Relaxed structures: amorphous SiO2/HfO2 with an oxide layer of 50% Ac and 50% Sm

Each slab has the added oxide between SiO2 below and HfO2 above. Learned potentials melted, quenched and relaxed it. DFT then relaxed only its middle, for up to 12 steps.

A slab (Ac4Hf24O108Si24Sm4), relaxed in r2SCAN:
164
Lattice="10.5 0 0 0 10.5 0 0 0 30" pbc="T T F"
O 0.8 4.905 5.422
O 2.121 7.28 5.406
O 3.674 9.359 5.712
O 4.831 1.484 5.816
O 0.813 2.128 5.768
O 10.127 7.461 5.777
O 3.021 3.514 5.883
Si 0.868 6.426 5.99
O 6.137 9.443 6.047
Si 1.425 3.586 6.171
O 0.05 10.174 6.181
Si 4.831 10.38 6.29
Si 3.241 7.932 6.378
Si 4.372 2.923 6.572
O 5.405 4.219 6.556
O 4.287 6.705 6.563
Si 9.913 8.779 6.731
O 6.742 6.724 6.799
Si 0.687 0.964 6.918
Si 6.857 8.357 7.043
O 8.355 8.876 6.961
Si 5.452 5.758 7.169
O 1.055 6.288 7.609
O 2.126 0.716 7.66
O 1.073 3.748 7.746
O 2.691 8.242 7.896
O 4.603 10.493 7.882
O 10.264 1.556 8.141
O 4.023 2.496 8.115
O 0.096 8.623 8.193
Si 3.498 0.993 8.513
Si 1.317 7.613 8.499
O 6.269 8.581 8.529
O 5.309 5.519 8.776
Si 0.381 2.865 8.9
O 9.476 3.647 9.288
Si 7.049 8.61 9.936
O 8.505 9.234 9.886
O 1.51 7.23 10.034
O 3.23 0.561 10.051
O 1.07 2.481 10.244
Si 6.182 5.659 10.155
O 7.229 4.427 10.315
O 7.001 7.038 10.366
Sm 9.477 0.581 10.466
Si 8.784 4.126 10.67
O 6.159 9.589 10.913
O 9.467 5.522 11.184
O 0.835 0.086 11.334
Si 2.446 -0.001 11.393
O 5.173 5.595 11.392
Si 1.881 7.518 11.584
O 8.951 2.891 11.743
O 2.725 8.9 11.666
O 3.179 3.829 11.857
Si 3.881 5.178 12.242
O 2.848 6.429 12.265
Si 6.647 10.226 12.308
O 8.209 0.174 12.355
O 0.459 7.403 12.38
Si 9.699 6.379 12.552
O 2.908 0.809 12.713
Ac 1.291 2.837 12.691
O 5.882 1.018 12.879
O 8.449 7.379 12.958
O 6.314 8.975 13.384
O 9.858 5.29 13.704
Sm 8.044 2.003 13.77
O 4.485 5.009 13.785
Si 7.336 7.863 13.99
O 10.236 1.795 14.566
O 6.466 6.621 14.566
Ac 4.369 0.303 14.66
O 6.856 3.93 14.694
Si 5.78 5.169 14.69
O 1.625 4.082 14.946
O 8.033 8.699 15.247
O 6.983 0.682 15.317
O 2.28 1.395 15.515
Si 0.682 1.135 15.729
Ac 10.105 4.713 15.944
O 0.294 10.068 15.946
O 5.167 4.939 16.205
Si 7.105 9.818 16.163
Sm 3.125 3.655 16.353
O 8.463 2.733 16.53
O 5.617 9.296 16.48
O 4.94 2.163 16.598
O 0.908 7.043 16.603
Hf 9.912 8.322 16.56
Hf 6.606 3.355 16.778
O 8.717 6.676 16.78
O 0.382 1.958 17.193
O 8.171 10.02 17.387
Ac 4.999 6.772 18.047
Hf 8.845 1.388 18.061
O 7.026 4.819 18.187
O 2.852 5.211 18.237
O 6.779 1.931 18.39
O 3.06 2.607 18.385
O 3 7.96 18.392
O 10.298 5.298 18.542
O 10.069 7.998 18.538
O 3.146 0.084 18.621
O 6.984 7.841 18.615
Hf 4.749 1.378 18.692
Hf 1.432 6.751 18.661
O 10.333 0.157 18.768
Hf 8.489 6.548 18.839
Hf 1.527 1.293 18.966
O 9.081 2.728 19.541
Hf 3.234 4.127 20.02
O 4.768 2.712 20.134
Sm 6.859 3.614 20.12
Hf 3.186 9.112 20.085
O 1.385 2.853 20.209
Hf 10.325 4.148 20.191
Hf 6.778 9.075 20.23
Hf 10.115 9.26 20.22
O 5.262 0.122 20.266
O 1.386 8.082 20.292
O 4.939 8.129 20.263
O 4.857 5.287 20.397
O 8.361 0.027 20.538
O 1.539 5.425 20.541
O 8.552 7.936 20.513
O 8.541 5.266 20.558
O 1.536 0.116 20.651
O 3.238 4.222 22.241
O 6.735 4.223 22.243
O 10.236 4.218 22.245
O 3.237 9.47 22.257
O 6.735 9.471 22.258
O 10.236 9.467 22.256
O 3.237 1.496 22.445
O 6.74 1.496 22.447
O 10.237 1.491 22.45
O 3.236 6.748 22.442
O 6.742 6.748 22.447
O 10.239 6.746 22.443
Hf 1.489 0.381 22.741
Hf 4.987 0.383 22.741
Hf 8.486 0.381 22.743
Hf 1.488 5.633 22.727
Hf 4.988 5.636 22.727
Hf 8.49 5.634 22.731
Hf 3.239 2.972 23.827
Hf 6.738 2.972 23.828
Hf 10.238 2.967 23.829
Hf 3.238 8.215 23.837
Hf 6.74 8.217 23.838
Hf 10.239 8.214 23.837
O 1.49 4.262 24.198
O 4.984 4.264 24.198
O 8.484 4.261 24.2
O 1.488 9.509 24.213
O 4.987 9.509 24.213
O 8.483 9.508 24.214
O 1.488 1.824 24.259
O 4.988 1.825 24.258
O 8.488 1.822 24.263
O 1.487 7.068 24.258
O 4.988 7.069 24.257
O 8.493 7.067 24.261

A slab (Ac4Hf24O108Si24Sm4), relaxed in r2SCAN:
164
Lattice="10.5 0 0 0 10.5 0 0 0 30" pbc="T T F"
O 8.537 1.519 5.452
O 7.627 9.33 5.489
O 7.318 6.586 5.554
O 8.149 4.062 5.727
O 9.685 7.836 5.685
O 0.241 3.421 5.795
O 1.026 5.926 5.959
Si 9.214 2.897 6.112
O 5.529 4.662 6.099
Si 8.112 7.9 6.119
Si 7.677 0.293 6.183
O 2.837 4.144 6.347
Si 7.079 5.138 6.289
Si 0.442 7.311 6.537
O 6.146 0.677 6.617
Si 1.261 4.443 6.596
O 1.574 8.473 6.803
Si 4.309 4.074 7.025
O 4.557 2.524 7.337
O 8.451 0.153 7.601
O 9.367 2.627 7.71
O 7.882 7.853 7.74
Si 5.653 1.527 7.936
O 7.405 5.312 7.881
O 10.353 6.924 7.988
O 3.285 7.091 8.101
O 0.984 4.418 8.216
Si 2.449 8.462 8.187
Si 8.473 1.536 8.47
O 7.002 2.208 8.539
O 4.376 4.827 8.46
O 3.362 9.729 8.535
Si 7.291 6.694 8.729
O 5.745 7.101 8.877
Si 4.351 6.326 9.036
O 5.385 0.528 9.132
Si 0.205 7.325 9.547
O 1.463 8.364 9.488
Si 4.007 0.059 9.735
Si 0.582 4.367 9.793
O 8.994 1.265 9.97
O 3.091 1.362 9.977
O 7.933 6.545 10.195
O 9.659 3.758 10.295
O 0.559 5.931 10.275
O 1.67 3.443 10.52
O 9.72 8.254 10.486
O 3.974 6.238 10.602
O 7.131 8.948 10.895
O 4.396 9.618 10.998
Si 9.169 2.432 11.116
Si 2.932 2.601 11.069
Si 8.272 7.822 11.163
O 4.111 3.683 11.264
Si 5.905 9.651 11.71
O 6.202 0.712 11.908
Si 4.002 5.218 11.896
O 7.811 2.775 11.955
O 10.235 1.83 12.154
Ac 1.088 10.369 12.264
O 2.715 1.704 12.38
O 2.502 5.368 12.565
O 8.503 7.525 12.721
Si 6.839 1.824 12.921
O 5.111 5.483 12.988
O 5.78 8.801 13.058
O 5.681 2.634 13.691
O 0.132 5.575 13.808
Si 1.695 5.102 13.936
O 0.573 8.637 13.893
O 7.822 1.106 13.995
Hf 9.789 7.31 14.237
O 1.74 3.574 14.416
O 1.212 0.735 14.457
O 3.669 8.273 14.476
Si 5.084 9.09 14.485
Sm 3.379 1.81 14.566
Ac 9.862 2.549 14.649
O 4.859 0.152 14.72
Sm 5.721 4.584 14.956
O 2.322 5.994 15.158
Si 3.186 7.27 15.689
O 6.114 8.698 15.676
O 7.583 3.524 15.785
O 4.18 3.416 15.898
O 9.621 7.908 16.131
O 4.573 6.594 16.241
Sm 0.911 9.787 16.164
Ac 6.826 0.992 16.25
O 10.402 3.925 16.512
O 9.437 0.614 16.611
O 2.353 8.106 16.752
O 2.771 0.833 16.949
Ac 2.16 3.736 17.192
O 7.475 6.526 17.277
Hf 5.849 7.698 17.403
Sm 8.605 4.25 17.661
Hf 8.944 7.796 18.043
O 7.566 9.342 18.083
O 5.434 1.818 18.33
O 7.94 2.123 18.339
O 5.002 9.298 18.531
O 10.432 9.299 18.511
O 0.205 2.114 18.601
O 9.845 6.065 18.627
Hf 3.773 0.72 18.669
Hf 9.302 0.68 18.665
O 5.179 6.168 18.732
O 2.189 5.213 19.155
O 2.908 2.508 19.283
O 7.492 7.567 19.839
Hf 6.575 2.151 19.927
O 7.412 4.122 19.868
O 2.325 0.158 19.976
Hf 3.706 6.124 20.075
Hf 6.378 9.38 20.086
O 7.691 0.455 20.165
Hf 0.584 5.905 20.153
Hf 1.233 2.134 20.25
Hf 6.573 5.83 20.264
O 2.177 7.499 20.254
Hf 1.043 9.171 20.27
O 5.14 0.601 20.614
O 10.368 0.532 20.657
O 0.123 4.021 20.697
O 4.851 4.537 20.718
O 5.04 7.591 20.776
O 10.168 7.67 20.756
O 1.039 2.369 22.34
O 6.287 2.374 22.32
O 1.038 5.874 22.343
O 6.285 5.878 22.322
O 1.039 9.376 22.341
O 6.284 9.385 22.318
O 3.757 2.377 22.523
O 9.012 2.371 22.527
O 3.755 5.878 22.52
O 9.012 5.875 22.53
O 3.755 9.378 22.521
O 9.011 9.374 22.526
Hf 4.874 0.628 22.802
Hf 10.129 0.623 22.822
Hf 4.873 4.128 22.803
Hf 10.127 4.123 22.825
Hf 4.872 7.629 22.801
Hf 10.128 7.626 22.825
Hf 2.294 2.374 23.922
Hf 7.534 2.372 23.908
Hf 2.294 5.875 23.922
Hf 7.535 5.876 23.909
Hf 2.294 9.375 23.923
Hf 7.535 9.376 23.907
O 0.998 0.627 24.299
O 3.443 0.624 24.34
O 6.242 0.632 24.279
O 8.684 0.622 24.341
O 0.997 4.125 24.299
O 3.441 4.127 24.337
O 6.241 4.13 24.276
O 8.681 4.122 24.34
O 0.998 7.627 24.299
O 3.442 7.625 24.339
O 6.242 7.635 24.272
O 8.682 7.626 24.342

A slab (Ac4Hf24O108Si24Sm4), relaxed in r2SCAN:
164
Lattice="10.5 0 0 0 10.5 0 0 0 30" pbc="T T F"
O 0.289 7.352 5.5
O 8.168 8.371 5.499
O 5.524 9.154 5.63
O 7.539 0.433 5.659
O 8.546 5.795 5.708
O 2.95 8.216 5.705
O 7.878 3.098 6.034
Si 9.219 7.242 6.033
Si 7.068 9.426 6.101
O 3.415 0.221 6.361
O 9.895 1.526 6.428
O 10.325 4.081 6.405
Si 1.636 7.568 6.427
Si 4.06 9.236 6.36
Si 8.265 1.59 6.536
Si 8.732 4.411 6.527
O 1.94 2.366 6.554
Si 0.412 2.685 6.97
O 2.099 6.208 7.2
Si 2.875 1.327 7.405
O 1.203 8.597 7.617
O 9.375 7.399 7.651
O 7.112 9.356 7.732
O 4.313 8.902 7.911
O 7.849 1.303 8.115
O 4.19 2.051 8.051
O 8.316 4.594 8.071
Si 10.303 8.498 8.414
O 9.588 9.929 8.364
O 1.874 0.763 8.595
O 0.317 2.795 8.599
O 5.764 4.244 8.6
O 3.12 4.274 8.625
Si 2.657 5.803 8.674
Si 8.041 10.284 8.7
Si 4.426 3.384 8.953
O 3.954 6.67 9.13
Si 7.199 4.815 9.232
Si 3.945 8.31 9.366
Si 0.908 1.588 9.59
O 7.639 6.371 9.709
O 1.475 5.783 9.795
O 10.092 7.941 9.951
O 2.593 8.769 10.049
O 7.697 10.132 10.256
O 5.157 8.764 10.38
O 4.499 3.218 10.546
O 0.163 0.594 10.591
O 1.921 2.451 10.553
Si 8.88 6.957 10.587
O 7.236 4.104 10.677
O 9.778 5.768 11.247
O 4.668 0.757 11.349
Si 0.911 5.743 11.307
O 8.291 7.961 11.729
Si 7.888 9.529 11.744
Si 4.958 9.688 11.692
Si 4.633 2.281 11.829
O 8.579 2.417 11.86
Sm 1.419 9.182 11.861
Si 1.748 2.804 12.084
Si 7.408 3.521 12.176
O 1.36 4.388 12.183
O 1.572 6.892 12.199
O 6.432 9.687 12.483
O 9.104 10.316 12.531
O 5.977 2.767 12.586
Si 9.498 1.442 12.724
O 3.272 2.652 12.741
O 3.78 9.217 12.675
O 0.612 1.908 12.832
Ac 3.742 5.66 13.255
O 7.748 4.53 13.373
O 5.728 6.776 13.485
O 1.047 9.007 14.092
O 9.074 1.593 14.276
Hf 6.763 5.712 14.867
Ac 4.926 8.75 14.917
O 3.194 6.945 15.075
O 5.12 4.725 15.159
Sm 10.19 10.224 15.192
Sm 9.756 3.216 15.698
O 1.021 1.529 15.78
Ac 1.051 7.203 16.019
O 6.619 7.413 15.993
O 6.622 0.207 16.053
O 9.386 8.39 16.125
O 8.06 4.723 16.213
O 0.759 4.654 16.415
O 4.315 1.683 16.452
Hf 2.439 0.837 16.923
Si 5.862 1.325 16.927
O 1.126 9.634 17.029
O 3.846 9.606 17.014
O 6.474 2.785 17.332
Ac 4.162 4.162 17.35
Sm 7.672 8.987 17.384
O 2.174 2.638 18.044
O 9.493 3.037 17.982
Hf 7.767 4.341 18.163
O 9.365 0.434 18.338
O 5.81 0.599 18.441
O 6.036 5.41 18.434
O 2.284 5.574 18.353
Hf 0.667 4.232 18.481
O 9.473 5.541 18.523
O 2.429 0.188 18.904
Hf 0.312 9.64 18.896
Hf 4.393 9.583 18.93
O 6.1 8.376 18.955
O 9.086 8.444 19.12
O 4.252 2.803 19.737
O 0.951 7.887 19.682
O 7.607 3.038 19.833
O 3.84 7.928 19.832
Hf 9.304 1.708 19.892
Hf 2.484 1.848 20.043
Hf 5.778 6.685 19.986
Hf 6.006 1.79 20.139
O 0.65 2.85 20.058
Hf 2.431 6.56 20.09
Hf 9.544 6.801 20.071
O 0.452 0.33 20.527
O 0.66 5.482 20.526
O 7.663 5.99 20.494
O 4.301 0.358 20.579
O 7.654 0.566 20.581
O 4.176 5.536 20.578
O 2.408 1.583 22.19
O 5.904 1.58 22.189
O 9.407 1.578 22.189
O 2.4 6.832 22.185
O 5.907 6.829 22.186
O 9.409 6.829 22.187
O 2.405 4.305 22.38
O 5.907 4.304 22.38
O 9.407 4.3 22.376
O 2.407 9.557 22.381
O 5.906 9.553 22.378
O 9.407 9.553 22.378
Hf 0.657 0.173 22.672
Hf 4.157 0.174 22.673
Hf 7.657 0.171 22.671
Hf 0.655 5.423 22.669
Hf 4.156 5.421 22.668
Hf 7.658 5.42 22.669
Hf 2.406 2.838 23.773
Hf 5.906 2.836 23.772
Hf 9.407 2.836 23.771
Hf 2.405 8.086 23.769
Hf 5.906 8.086 23.768
Hf 9.407 8.085 23.77
O 0.657 1.546 24.144
O 4.157 1.546 24.145
O 7.656 1.544 24.14
O 0.656 6.794 24.142
O 4.152 6.796 24.136
O 7.658 6.794 24.139
O 0.654 3.987 24.198
O 4.156 3.988 24.198
O 7.658 3.987 24.199
O 0.655 9.237 24.198
O 4.157 9.236 24.198
O 7.656 9.236 24.198

A slab (Ac4Hf24O108Si24Sm4), relaxed in r2SCAN:
164
Lattice="10.5 0 0 0 10.5 0 0 0 29" pbc="T T F"
O 8.62 4.161 5.023
O 5.714 4.137 5.216
O 0.747 5.16 5.181
O 2.702 7.331 5.309
O 5.277 7.773 5.495
O 3.892 2.138 5.643
O 7.341 6.293 5.633
Si 7.195 4.681 5.694
Si 10.064 4.243 5.843
O 3.81 9.864 5.821
O 3.202 4.806 5.932
Si 2.022 5.938 5.898
Si 4.367 3.67 6.066
Si 3.845 8.242 6.063
O 0.061 2.708 6.192
Si 6.628 7.547 6.349
O 7.486 8.92 6.281
O 9.301 0.423 6.462
Si 3.911 0.792 6.601
Si 8.727 9.537 7.113
O 7.202 4.192 7.232
O 9.757 8.275 7.195
Si 9.943 1.676 7.316
O 9.688 4.899 7.294
O 1.394 6.51 7.281
O 2.667 0.768 7.612
O 5.21 1.019 7.597
O 4.679 3.568 7.655
O 3.847 7.892 7.667
O 6.277 7.185 7.916
Si 0.535 7.675 8.001
Si 8.517 4.153 8.151
O 1.433 8.998 8.245
O 8.979 2.593 8.268
O 0.371 0.977 8.448
Si 1.675 0.043 8.649
Si 5.148 2.332 8.584
O 8.257 10.079 8.563
Si 4.896 7.31 8.774
O 4.29 5.897 9.351
O 10.446 7.193 9.436
O 6.484 2.443 9.515
O 8.434 4.936 9.53
O 3.923 2.25 9.65
O 5.108 8.276 10.062
Si 8.455 9.857 10.134
O 2.233 0.028 10.154
O 10.069 9.693 10.507
O 8.2 8.277 10.576
O 1.978 5.866 10.716
Si 9.836 8.065 10.66
Si 3.565 5.546 10.758
O 7.696 0.503 10.935
Si 7.119 2.025 10.975
Si 3.184 2.564 11.054
Si 8.712 4.639 11.084
O 1.627 2.692 11.222
O 8.422 3.014 11.277
O 3.821 4.091 11.456
O 10.259 4.784 11.608
Si 4.662 8.117 11.619
Si 2.558 10.461 11.747
Si 0.848 5.957 11.879
O 4.2 6.562 11.852
O 3.444 9.102 11.946
O 3.601 1.257 12.025
O 7.761 5.521 11.978
O 0.008 7.38 11.96
O 6.18 2.199 12.243
O 5.829 8.361 12.712
O 1.392 0.008 12.811
Ac 0.206 2.108 13.192
O 1.546 5.955 13.337
Sm 6.912 4.098 13.412
Hf 3.215 4.887 14.098
O 4.787 3.707 14.221
O 8.641 3.021 14.258
O 1.996 3.329 14.308
Si 5.478 8.056 14.288
Ac 5.069 1.102 14.413
O 4.608 6.685 14.536
O 4.543 9.223 14.897
O 7.398 0.61 14.953
Sm 0.571 7.652 14.962
O 9.707 9.264 15.096
O 6.854 8.069 15.191
O 6.826 4.772 15.49
O 0.131 2.151 15.889
O 3.125 4.913 16.032
Hf 8.099 9.646 16.012
Hf 8.451 2.415 16.141
O 3.733 2.136 16.261
O 9.846 6.349 16.272
Hf 1.878 2.939 16.446
Hf 5.14 4.037 16.381
O 6.342 2.397 16.482
Sm 7.53 6.399 16.694
Sm 3.945 7.667 16.708
O 1.792 8.097 16.702
O 8.646 0.66 17.335
O 5.394 5.929 17.42
O 8.797 3.883 17.525
O 1.201 4.301 17.84
O 8.05 8.539 17.799
O 4.849 9.483 17.779
Hf 10.262 5.692 18.116
O 4.652 3.751 18.315
O 2.093 1.907 18.418
Ac 4.717 1.437 18.678
O 8.338 5.952 18.796
O 3.693 7.258 19.049
Ac 1.409 9.148 18.997
O 10.383 7.33 19.199
Hf 8.491 0.692 19.334
O 7.116 2.131 19.31
Hf 4.788 5.44 19.388
Hf 8.244 3.785 19.53
O 9.839 2.136 19.613
Hf 1.287 3.264 19.624
Hf 5.009 8.708 19.619
Hf 8.314 7.862 19.657
O 6.342 7.225 19.767
O 10.182 4.613 20.02
O 9.749 9.747 20.022
O 6.771 9.918 20.019
O 2.958 4.564 20.094
O 6.517 4.641 20.135
O 3.374 9.996 20.09
O 1.335 3.334 21.717
O 4.833 3.339 21.715
O 8.342 3.334 21.717
O 1.338 8.583 21.725
O 4.837 8.587 21.722
O 8.346 8.582 21.726
O 1.334 0.611 21.92
O 4.835 0.613 21.914
O 8.338 0.609 21.919
O 1.336 5.861 21.918
O 4.838 5.865 21.91
O 8.339 5.862 21.914
Hf 10.088 4.749 22.203
Hf 3.087 4.751 22.198
Hf 6.587 4.752 22.198
Hf 3.084 9.999 22.207
Hf 6.586 10 22.206
Hf 10.088 9.997 22.211
Hf 1.335 2.088 23.305
Hf 4.835 2.089 23.299
Hf 8.336 2.086 23.303
Hf 1.338 7.334 23.309
Hf 4.839 7.335 23.304
Hf 8.341 7.333 23.308
O 3.086 0.943 23.729
O 6.584 0.942 23.727
O 10.084 0.94 23.733
O 3.084 3.384 23.673
O 6.584 3.382 23.669
O 10.085 3.382 23.678
O 3.091 6.188 23.726
O 6.588 6.189 23.725
O 10.087 6.187 23.73
O 3.086 8.631 23.681
O 6.589 8.631 23.678
O 10.091 8.629 23.687

A slab (Ac4Hf24O108Si24Sm4), relaxed in r2SCAN:
164
Lattice="10.5 0 0 0 10.5 0 0 0 29" pbc="T T F"
O 6.755 5.609 5.034
O 3.919 6.022 5.024
O 9.316 6.219 5.041
O 10.026 8.776 5.04
O 8.464 3.611 5.208
O 1.366 6.71 5.207
O 8.96 0.891 5.423
Si 8.218 5.173 5.607
Si 10.4 7.28 5.608
O 2.693 2.35 5.721
Si 5.292 5.45 5.707
O 5.055 3.831 5.775
O 0.951 0.298 5.888
Si 9.948 10.167 5.891
Si 8.991 2.382 6.127
Si 2.692 6.386 6.058
O 4.995 1.237 6.415
Si 4.161 2.634 6.393
O 0.071 2.704 6.4
Si 1.38 1.749 6.486
O 3.12 7.67 6.952
O 5.299 9.043 7.026
O 5.401 6.365 7.074
O 2.547 5.173 7.151
O 8.339 5.241 7.226
O 10.437 7.407 7.239
O 9.418 9.768 7.389
Si 5.199 0.071 7.541
O 8.08 2.36 7.481
Si 4.609 7.704 7.609
O 3.86 3.095 7.915
O 1.715 1.569 8.05
O 6.625 0.3 8.249
Si 9.597 8.398 8.239
O 3.906 0.121 8.52
Si 3.162 4.442 8.479
O 8.208 7.57 8.508
Si 8.342 5.941 8.667
Si 7.59 1.533 8.803
Si 2.577 0.783 9.181
O 4.32 5.26 9.232
O 4.897 7.678 9.196
O 6.895 5.687 9.404
O 10.492 8.399 9.558
O 2.227 4.05 9.749
O 9.492 5.445 9.664
O 7.337 2.812 9.841
O 8.362 0.6 9.915
Si 5.448 6.206 9.892
O 1.797 10.118 10.003
O 3.116 1.712 10.354
Si 0.923 8.953 10.764
O 5.71 0.405 10.902
Si 2.803 3.144 11.009
Si 7.269 0.365 11.172
O 9.745 2.728 11.321
Si 8.13 2.933 11.296
Si 9.283 5.542 11.287
O 5.351 6.629 11.418
Ac 4.363 9.017 11.412
O 1.986 8.027 11.534
O 7.582 9.299 11.54
O 8.837 7.039 11.677
O 4.136 3.606 11.776
O 8.049 4.528 11.754
O 10.274 9.395 11.863
O 0.157 5.076 11.985
O 1.683 2.949 12.134
O 7.577 1.659 12.212
Si 8.886 8.593 12.22
Si 0.196 3.466 12.459
Si 4.431 3.706 13.402
O 4.404 8.221 13.647
O 5.995 4.053 13.681
Ac 6.57 6.481 13.745
Sm 2.386 6.788 13.682
O 8.572 8.568 13.739
O 10.309 3.354 13.973
O 3.422 4.845 13.995
O 4.196 2.388 14.366
O 0.424 6.636 14.562
Sm 6.362 2.023 15.124
O 8.304 6.522 15.515
Sm 9.799 4.849 15.649
Ac 10.049 8.61 15.578
O 2.274 9.705 15.772
O 5.823 6.938 15.879
O 2.86 6.982 15.896
Sm 4.473 8.718 15.915
O 6.588 10.39 15.852
O 7.889 3.294 16.065
Ac 3.144 3.713 16.405
O 1.114 4.826 17.02
O 5.306 2.688 17.201
Hf 7.309 6.812 17.27
O 8.312 8.673 17.337
O 1.785 1.832 17.463
Hf 1.864 6.713 17.549
O 10.362 7.069 17.575
Hf 2.131 10.291 17.596
O 4.599 0.011 17.71
O 8.633 5.111 17.678
O 0.328 9.589 17.818
Hf 6.907 10.086 17.799
Hf 7.231 3.599 17.936
O 5.856 8.361 18.032
O 6.079 5.298 18.051
O 7.336 1.538 18.34
O 3.257 5.621 18.373
O 2.871 8.452 18.372
Hf 4.811 1.693 19.072
Hf 9.643 8.454 19.124
O 3.454 3.243 19.226
Hf 1.759 2.195 19.439
Hf 9.708 5.359 19.396
O 8.35 6.915 19.39
O 3.049 0.574 19.546
O 8.64 3.454 19.494
Hf 4.717 5.168 19.516
Hf 4.503 8.905 19.462
O 8.359 10.028 19.489
O 0.284 0.761 19.801
Hf 8.883 1.439 19.793
O 5.872 3.423 19.91
O 5.745 0.029 19.96
O 0.642 3.762 19.999
O 0.479 7.002 19.973
O 5.212 7.078 20.06
O 4.45 1.85 21.616
O 9.701 1.855 21.613
O 4.454 5.35 21.616
O 9.704 5.356 21.615
O 9.708 8.848 21.616
O 4.456 8.855 21.619
O 1.726 1.849 21.809
O 6.975 1.851 21.812
O 1.729 5.35 21.811
O 6.979 5.351 21.81
O 1.734 8.849 21.81
O 6.981 8.848 21.812
Hf 0.614 0.098 22.096
Hf 5.862 0.099 22.101
Hf 0.612 3.6 22.097
Hf 5.861 3.601 22.099
Hf 0.613 7.101 22.1
Hf 5.865 7.1 22.1
Hf 3.197 1.848 23.198
Hf 8.446 1.85 23.198
Hf 3.197 5.348 23.2
Hf 8.448 5.351 23.199
Hf 3.2 8.849 23.201
Hf 8.45 8.849 23.2
O 2.049 0.098 23.625
O 4.491 0.101 23.573
O 7.3 0.099 23.626
O 9.74 0.102 23.564
O 2.048 3.598 23.626
O 4.488 3.599 23.568
O 7.298 3.602 23.627
O 9.739 3.603 23.566
O 2.05 7.1 23.63
O 4.491 7.098 23.569
O 7.301 7.1 23.629
O 9.742 7.1 23.572

A slab (Ac4Hf24O108Si24Sm4), relaxed in r2SCAN:
164
Lattice="10.5 0 0 0 10.5 0 0 0 30" pbc="T T F"
O 10.09 9.16 5.416
O 9.346 1.275 5.5
O 10.116 6.56 5.486
O 9.196 4.045 5.632
O 2.081 8.043 5.726
Si 0.441 7.893 5.998
O 7.469 5.895 6.166
Si 9.2 10.285 6.192
Si 9.087 5.543 6.277
O 4.703 9.292 6.316
O 7.614 9.796 6.289
Si 9.341 2.633 6.421
O 5.853 1.203 6.482
O 4.55 5.86 6.473
Si 3.198 8.731 6.798
Si 6.062 10.117 6.828
O 5.995 3.833 6.944
Si 6.083 5.442 6.94
O 0.166 2.857 7.323
Si 6.465 2.39 7.426
O 8.076 2.392 7.401
O 2.293 9.936 7.392
O 0.282 7.858 7.639
O 10.027 10.475 7.597
O 1.754 5.787 7.741
Si 3.392 6.002 7.674
O 9.614 5.577 7.854
O 3.493 7.612 7.951
Si 1.002 10.329 8.292
O 6.267 6.156 8.383
Si 0.398 6.431 8.45
O 6.15 9.936 8.444
O 3.85 4.76 8.644
O 1.461 1.271 8.873
O 6.029 2.026 8.943
Si 0.568 2.601 8.865
O 1.528 3.722 9.533
O 1.046 9.304 9.53
Si 6.318 0.574 9.609
O 9.806 2.391 9.865
Si 2.962 4.363 9.982
Si 6.213 6.419 9.994
O 0.309 6.499 10.019
O 7.777 0.65 10.342
O 5.131 0.321 10.637
O 2.743 5.815 10.644
O 7.712 6.695 10.604
O 5.729 5.011 10.681
O 5.231 7.51 10.73
Si 8.596 1.981 10.883
O 7.47 3.142 10.878
O 3.515 3.293 11.116
Si 1.317 9.443 11.101
Si 1.369 6.42 11.262
O 2.65 10.375 11.397
Si 6.599 4.164 11.722
O 1.605 7.972 11.713
O 0.126 10.259 11.741
Si 4.182 0.013 11.873
Si 7.903 6.654 12.247
O 9.179 1.962 12.376
O 0.869 5.444 12.378
Si 5.138 7.7 12.415
Sm 0.941 1.849 12.562
Si 4.074 2.943 12.617
O 7.588 5.071 12.646
O 4.752 9.282 12.703
O 4.17 1.322 12.84
O 5.588 3.475 12.802
O 9.284 7.079 12.872
O 6.732 7.602 12.859
O 4.184 6.833 13.306
O 3.004 3.325 13.741
Ac 9.475 9.543 13.809
O 0.78 0.632 14.222
O 0.494 3.456 14.239
Hf 0.124 5.942 14.221
O 8.052 0.697 14.728
Ac 8.448 3.109 14.732
O 0.573 7.715 14.872
Si 1.936 3.695 15.016
O 1.944 5.302 15.16
Sm 2.997 7.469 15.32
O 9.236 5.413 15.431
O 2.875 9.724 15.737
Ac 4.784 0.525 15.917
O 2.289 2.708 16.245
O 9.742 9.804 16.314
O 6.568 9.588 16.379
Sm 1.163 0.512 16.452
O 6.777 2.096 16.542
O 9.683 2.173 16.543
Hf 8.124 0.445 16.77
O 4.555 7.636 16.93
O 1.88 7.136 17.338
Ac 10.011 7.624 17.375
O 4.222 1.681 18.053
Hf 6.162 8.315 18.073
Hf 9.857 3.018 18.335
O 8.287 4.291 18.291
O 1.411 9.489 18.346
O 1.054 4.254 18.385
O 7.957 9.511 18.372
O 4.591 9.702 18.375
Sm 6.267 3.043 18.505
O 4.304 4.301 18.458
O 7.523 6.861 18.512
Hf 3.097 8.125 18.54
O 0.905 1.645 18.664
Hf 2.739 2.938 18.697
O 8.515 1.535 18.764
O 4.946 7.258 19.392
O 9.976 6.624 19.665
Hf 8.186 5.559 19.858
O 2.585 6.661 19.921
Hf 1.231 0.098 19.989
Hf 4.56 0.383 19.999
Hf 1.016 5.432 20.033
Hf 4.401 5.524 20.041
Hf 7.921 0.085 20.054
O 6.257 1.477 20.078
O 2.861 1.511 20.207
O 9.801 4.097 20.446
O 6.325 4.637 20.353
O 2.744 4.137 20.482
O 2.896 9.418 20.464
O 6.274 9.433 20.476
O 9.848 9.875 20.469
O 4.568 0.146 22.136
O 1.056 0.152 22.132
O 8.068 0.151 22.134
O 1.051 5.399 22.129
O 4.567 5.396 22.131
O 8.056 5.402 22.132
O 1.057 2.876 22.322
O 4.56 2.87 22.32
O 8.057 2.875 22.324
O 1.062 8.126 22.318
O 4.565 8.123 22.324
O 8.063 8.124 22.329
Hf 2.808 3.989 22.61
Hf 6.308 3.993 22.615
Hf 9.806 3.994 22.613
Hf 2.813 9.242 22.615
Hf 6.316 9.242 22.618
Hf 9.813 9.246 22.616
Hf 1.057 1.409 23.714
Hf 4.561 1.408 23.715
Hf 8.06 1.408 23.715
Hf 1.059 6.659 23.709
Hf 4.562 6.656 23.712
Hf 8.062 6.656 23.716
O 2.81 0.117 24.082
O 6.316 0.118 24.087
O 9.813 0.118 24.089
O 2.809 2.558 24.14
O 6.306 2.559 24.144
O 9.807 2.56 24.142
O 2.809 5.366 24.074
O 6.31 5.366 24.088
O 9.806 5.368 24.084
O 2.81 7.806 24.14
O 6.31 7.808 24.146
O 9.815 7.809 24.142
